Relaxed structures: Fm-3m TiN(100) on Pa-3 ZnSe2(100)

9 cells of TiN(100) on 2 of ZnSe2(100), with [01-1] along [011]; the film is strained by −1.1% and −1.1% in the plane and +0.6% along its normal. The learned potential PET-MAD placed the film on the substrate, for up to three pairs of terminations. DFT then relaxed up to 6 Å on each side of the interface, with the rest of the substrate held and the rest of the film rigid, and the same atoms of each slab alone.

The interface (54 N, 64 Se, 54 Ti and 32 Zn atoms), relaxed in r2SCAN+rVV10:
204
Lattice="6.2798 6.2798 0 -6.2798 6.2798 0 0 0 50.4" pbc="T T F"
Se -0.696 0.822 6.654
Se -2.44 3.956 6.651
Se 3.84 3.956 6.651
Se -0.696 7.102 6.654
Zn -0.212 3.19 7.622
Zn -2.92 6.321 7.616
Zn 3.36 6.321 7.616
Zn -0.212 9.47 7.622
Se 2.442 2.524 7.941
Se -5.579 5.669 7.943
Se 0.701 5.669 7.943
Se 2.442 8.804 7.941
Se -0.703 2.444 9.931
Se -2.431 5.583 9.931
Se 3.848 5.583 9.931
Se -0.703 8.723 9.931
Zn 3.076 3.109 10.448
Zn 3.076 9.389 10.448
Zn -6.205 6.249 10.45
Zn 0.075 6.249 10.45
Se 0.694 3.829 11.234
Se -3.827 6.971 11.233
Se 2.453 6.971 11.233
Se 0.694 10.109 11.234
Se -0.683 0.683 12.988
Se -2.457 3.823 12.988
Se 3.823 3.823 12.988
Se -0.683 6.963 12.988
Zn 0 3.14 13.671
Zn -3.14 6.28 13.671
Zn 3.14 6.28 13.671
Zn 0 9.42 13.671
Se 2.457 2.457 14.354
Se -5.597 5.597 14.354
Se 0.683 5.597 14.354
Se 2.457 8.736 14.354
Se -0.683 2.457 16.128
Se -2.457 5.596 16.128
Se 3.823 5.596 16.128
Se -0.683 8.737 16.128
Zn 0 0 16.811
Zn -3.14 3.14 16.811
Zn 3.14 3.14 16.811
Zn 0 6.28 16.811
Se 0.683 3.823 17.494
Se -3.823 6.963 17.494
Se 2.457 6.963 17.494
Se 0.683 10.103 17.494
Se -0.683 0.683 19.267
Se -2.457 3.823 19.267
Se 3.823 3.823 19.267
Se -0.683 6.963 19.267
Zn 0 3.14 19.951
Zn -3.14 6.28 19.951
Zn 3.14 6.28 19.951
Zn 0 9.42 19.951
Se 2.457 2.457 20.634
Se -5.597 5.597 20.634
Se 0.683 5.597 20.634
Se 2.457 8.736 20.634
Se -0.683 2.457 22.407
Se -2.457 5.596 22.407
Se 3.823 5.596 22.407
Se -0.683 8.737 22.407
Zn 0 0 23.091
Zn -3.14 3.14 23.091
Zn 3.14 3.14 23.091
Zn 0 6.28 23.091
Se 0.683 3.823 23.774
Se -3.823 6.963 23.774
Se 2.457 6.963 23.774
Se 0.683 10.103 23.774
Se 5.622 6.876 25.457
Se -2.537 3.887 25.603
Se -0.653 6.971 25.702
Se -2.352 10.083 25.658
Zn -0.096 3.116 26.108
Zn -3.161 6.37 26.105
Zn 0.084 9.396 26.069
Zn 3.23 6.379 26.449
Se -5.521 5.544 26.835
Se 0.754 5.552 26.986
Se -3.714 8.688 27.019
Se 2.425 8.796 27.039
Se -0.417 2.429 28.368
Se 3.966 5.619 28.722
Zn -0.143 4.746 29.219
Zn -6.264 6.283 29.157
Zn -2.582 2.838 29.358
Zn -3.225 9.138 29.464
Se -2.201 4.955 30.354
Se 3.113 7.07 30.404
Se -1.11 8.517 30.44
Se -4.444 7.12 30.501
Se 0.455 10.337 30.488
Se 1.54 4.187 30.743
Ti -2.039 4.769 32.991
Ti -4.156 6.885 32.977
N 0.037 0.565 33.088
N -2.029 2.673 33.06
Ti 0.091 2.706 33.079
N -4.111 4.767 33.13
Ti 2.17 4.758 33.092
N 4.253 4.756 33.053
N -2.037 6.849 33.109
N 2.128 6.862 33.128
Ti 4.233 6.854 33.084
Ti -1.997 8.927 33.086
Ti 0.064 11.032 33.065
N 2.193 2.645 33.17
N 0.033 4.788 33.165
Ti 0.063 6.846 33.208
N 0.086 8.935 33.194
Ti 2.148 8.957 33.201
N 0.074 2.663 35.131
N 4.256 6.863 35.15
Ti 0.069 0.559 35.203
Ti -2.007 2.69 35.21
Ti 2.182 2.658 35.217
Ti 0.043 4.749 35.233
Ti -4.103 4.797 35.222
N -2.028 4.759 35.169
N 2.159 4.758 35.178
Ti 4.255 4.762 35.227
Ti -2.069 6.832 35.228
Ti 2.183 6.833 35.243
N -4.134 6.863 35.171
N 0.065 6.86 35.183
N -2.024 8.941 35.168
N 2.162 8.946 35.174
Ti 0.042 8.982 35.245
N 0.071 11.047 35.162
N 0.07 0.58 37.336
N -2.024 2.665 37.339
Ti 0.062 2.676 37.298
N 2.158 2.666 37.344
N -4.121 4.764 37.343
Ti -2.025 4.76 37.32
N 0.07 4.76 37.348
Ti 2.165 4.765 37.313
N 4.255 4.762 37.343
Ti -4.117 6.849 37.328
Ti 0.066 6.848 37.306
N -2.028 6.856 37.347
N 2.162 6.855 37.348
Ti 4.25 6.851 37.299
Ti 2.167 8.95 37.298
Ti -2.019 8.953 37.309
Ti 0.062 11.041 37.309
N 0.072 8.947 37.354
N 0.069 2.668 39.421
N -2.024 4.761 39.421
N 2.162 4.761 39.421
N -4.118 6.854 39.421
N 0.069 6.854 39.421
N 4.256 6.854 39.421
N -2.024 8.947 39.421
N 2.162 8.947 39.421
N 0.069 11.041 39.421
Ti 0.068 0.575 39.452
Ti -2.026 2.668 39.452
Ti 2.161 2.668 39.452
Ti -4.119 4.762 39.452
Ti 0.067 4.762 39.452
Ti 4.254 4.762 39.452
Ti -2.026 6.855 39.452
Ti 2.161 6.855 39.452
Ti 0.068 8.948 39.452
Ti 0.067 2.666 41.539
Ti -2.026 4.76 41.539
Ti 2.16 4.76 41.539
Ti -4.12 6.853 41.539
Ti 0.067 6.853 41.539
Ti 4.254 6.853 41.539
Ti -2.026 8.946 41.539
Ti 2.16 8.946 41.539
Ti 0.067 11.039 41.539
N 0.069 0.573 41.559
N -2.025 2.666 41.559
N 2.162 2.666 41.559
N -4.118 4.76 41.559
N 0.069 4.76 41.559
N 4.255 4.76 41.559
N -2.025 6.853 41.559
N 2.162 6.853 41.559
N 0.069 8.946 41.559
Ti 0.069 0.573 43.55
Ti -2.024 2.666 43.55
Ti 2.163 2.666 43.55
Ti -4.117 4.759 43.55
Ti 0.069 4.759 43.55
Ti 4.256 4.759 43.55
Ti -2.024 6.852 43.55
Ti 2.163 6.852 43.55
Ti 0.069 8.946 43.55
N 0.07 2.668 43.745
N -2.023 4.762 43.745
N 2.163 4.762 43.745
N -4.116 6.855 43.745
N 0.07 6.855 43.745
N 4.257 6.855 43.745
N -2.023 8.948 43.745
N 2.163 8.948 43.745
N 0.07 11.041 43.745

The strained slab of Fm-3m TiN(100) alone (54 N and 54 Ti atoms), relaxed in r2SCAN+rVV10:
108
Lattice="6.2798 6.2798 0 -6.2798 6.2798 0 0 0 24" pbc="T T F"
N 0.125 0.584 6.662
N -1.969 2.677 6.662
N 2.218 2.677 6.662
N -4.062 4.77 6.662
N 0.125 4.77 6.662
N 4.311 4.77 6.662
N -1.969 6.864 6.662
N 2.218 6.864 6.662
N 0.125 8.957 6.662
Ti 0.125 2.677 6.842
Ti -1.969 4.771 6.842
Ti 2.218 4.771 6.842
Ti -4.062 6.864 6.842
Ti 0.125 6.864 6.842
Ti 4.311 6.864 6.842
Ti -1.969 8.957 6.842
Ti 2.218 8.957 6.842
Ti 0.125 11.05 6.842
N 0.125 2.678 8.818
N -1.969 4.771 8.818
N 2.218 4.771 8.818
N -4.062 6.864 8.818
N 0.125 6.864 8.818
N 4.311 6.864 8.818
N -1.969 8.957 8.818
N 2.218 8.957 8.818
N 0.125 11.05 8.818
Ti 0.125 0.584 8.882
Ti -1.969 2.677 8.882
Ti 2.218 2.677 8.882
Ti -4.062 4.771 8.882
Ti 0.125 4.771 8.882
Ti 4.311 4.771 8.882
Ti -1.969 6.864 8.882
Ti 2.218 6.864 8.882
Ti 0.125 8.957 8.882
Ti 0.125 2.677 10.926
Ti -1.969 4.771 10.926
Ti 2.218 4.771 10.926
Ti -4.062 6.864 10.926
Ti 0.125 6.864 10.926
Ti 4.311 6.864 10.926
Ti -1.969 8.957 10.926
Ti 2.218 8.957 10.926
Ti 0.125 11.051 10.926
N 0.124 0.584 10.979
N -1.969 2.678 10.979
N 2.218 2.678 10.979
N -4.062 4.771 10.979
N 0.124 4.771 10.979
N 4.311 4.771 10.979
N -1.969 6.864 10.979
N 2.218 6.864 10.979
N 0.125 8.957 10.979
N 0.126 2.677 13.049
N -1.968 4.77 13.049
N 2.219 4.77 13.049
N -4.061 6.863 13.049
N 0.126 6.863 13.049
N 4.312 6.863 13.049
N -1.968 8.957 13.049
N 2.219 8.957 13.049
N 0.126 11.05 13.049
Ti 0.124 0.584 13.08
Ti -1.969 2.678 13.08
Ti 2.217 2.678 13.08
Ti -4.062 4.771 13.08
Ti 0.124 4.771 13.08
Ti 4.311 4.771 13.08
Ti -1.969 6.864 13.08
Ti 2.217 6.864 13.08
Ti 0.124 8.958 13.08
N 0.125 0.582 15.187
N -1.968 2.676 15.187
Ti 0.124 2.675 15.167
N 2.219 2.675 15.187
N -4.061 4.769 15.187
Ti -1.97 4.769 15.167
N 0.125 4.769 15.187
Ti 2.217 4.769 15.167
N 4.312 4.769 15.187
Ti -4.063 6.862 15.167
N -1.968 6.862 15.187
Ti 0.124 6.862 15.167
N 2.219 6.862 15.187
Ti 4.31 6.862 15.167
Ti -1.97 8.955 15.167
N 0.125 8.955 15.187
Ti 2.217 8.955 15.167
Ti 0.124 11.049 15.167
Ti 0.126 0.582 17.178
Ti -1.967 2.675 17.178
Ti 2.219 2.675 17.178
Ti -4.061 4.768 17.178
Ti 0.126 4.768 17.178
Ti 4.312 4.768 17.178
Ti -1.967 6.862 17.178
Ti 2.219 6.862 17.178
Ti 0.126 8.955 17.178
N 0.127 2.678 17.373
N -1.967 4.771 17.373
N 2.22 4.771 17.373
N -4.06 6.864 17.373
N 0.127 6.864 17.373
N 4.313 6.864 17.373
N -1.967 8.957 17.373
N 2.22 8.957 17.373
N 0.127 11.051 17.373
